Relaxed surfaces of GaPoHgAs (P3m1)

Miller indices refer to the conventional cell with roughly a = 4.3 Å, c = 7.6 Å. A slab's termination, or an adsorbate's site, needn't be the most stable one. Unless it was free, the lattice is the bulk crystal's, which may come from another functional.

A (11-20) slab (7 As, 7 Ga, 7 Hg and 7 Po atoms), relaxed in r2SCAN:
28
Lattice="7.4143 0 0 0 7.5264 0 0 0 27.142" pbc="T T F"
Po 2.256 2.672 6.558
Hg 4.212 4.568 7.43
As 5.007 6.996 7.376
Ga 2.863 0.433 7.984
Po 6.155 2.753 8.919
Hg 1.254 4.23 8.936
As 1.252 6.81 9.478
Ga 6.182 7.525 9.498
Po 2.479 2.713 11.249
Hg 5.083 4.143 11.219
As 5.014 6.744 11.546
Ga 2.566 7.469 11.546
Po 6.16 2.721 13.571
Hg 1.321 4.101 13.571
As 1.306 6.724 13.571
Ga 6.279 7.481 13.571
As 5.014 6.744 15.596
Ga 2.566 7.469 15.596
Po 2.479 2.713 15.893
Hg 5.083 4.143 15.923
Ga 6.182 7.525 17.644
As 1.252 6.81 17.664
Po 6.155 2.753 18.223
Hg 1.254 4.23 18.206
Ga 2.863 0.433 19.158
Hg 4.212 4.568 19.712
As 5.007 6.996 19.766
Po 2.256 2.672 20.584

A (10-10) slab (8 As, 8 Ga, 8 Hg and 8 Po atoms), relaxed in r2SCAN with the first 12 atoms held:
32
Lattice="7.5264 0 0 0 8.5613 0 0 0 29.1286" pbc="T T F"
Hg 4.286 2.14 12.093
As 6.853 2.14 12.093
Hg 4.286 6.421 12.093
As 6.853 6.421 12.093
Po 2.752 2.14 14.564
Ga 7.519 2.14 14.564
Po 2.752 6.421 14.564
Ga 7.519 6.421 14.564
Hg 4.286 0 15.8
As 6.853 0 15.8
Hg 4.286 4.281 15.8
As 6.853 4.281 15.8
Po 2.743 6.421 6.701
Ga 0.387 6.421 8.157
Hg 4.568 4.819 8.313
Hg 4.568 8.023 8.313
As 7.048 0.11 8.497
As 7.048 4.171 8.497
Po 2.818 0.033 10.689
Po 2.818 4.248 10.689
Ga 0.022 4.298 10.907
Ga 0.022 8.543 10.907
Ga 0.012 4.477 18.169
Ga 0.012 8.365 18.169
Po 2.787 0.059 18.478
Po 2.787 4.222 18.478
As 7.26 2.14 19.27
Hg 4.513 6.421 19.286
As 7.018 6.421 19.606
Ga 2.053 2.14 20.157
Hg 5.384 2.14 20.952
Po 3.161 2.14 22.56

A (10-13) slab (7 As, 7 Ga, 7 Hg and 7 Po atoms), relaxed in r2SCAN with the first 12 atoms held:
28
Lattice="4.2807 0 0 2.1403 13.4288 0 0 0 26.9736" pbc="T T F"
Ga 4.281 6.261 11.305
Hg 4.281 0.355 11.398
As 2.14 4.864 11.447
Po 2.14 10.878 11.513
Ga 2.14 3.191 13.383
As 4.281 1.794 13.524
Hg 4.281 10.714 13.476
Po 4.281 7.807 13.59
Ga 4.281 0.121 15.461
Hg 2.14 7.644 15.553
As 4.281 12.153 15.602
Po 2.14 4.737 15.668
Po 4.281 3.645 6.962
As 2.141 10.747 7.291
Hg 4.281 6.249 7.702
Ga 4.281 11.834 8.04
Hg 2.14 3.801 9.043
Ga 2.141 9.314 9.268
Po 2.14 0.733 9.361
As 4.281 7.997 9.495
As 2.14 9.296 17.465
Hg 4.281 4.976 17.648
Ga 4.281 10.588 17.596
Po 4.281 1.738 17.768
Hg 2.141 0.282 18.989
Ga 2.14 7.466 19.062
As 4.281 6.371 19.801
Po 4.28 11.252 20.218
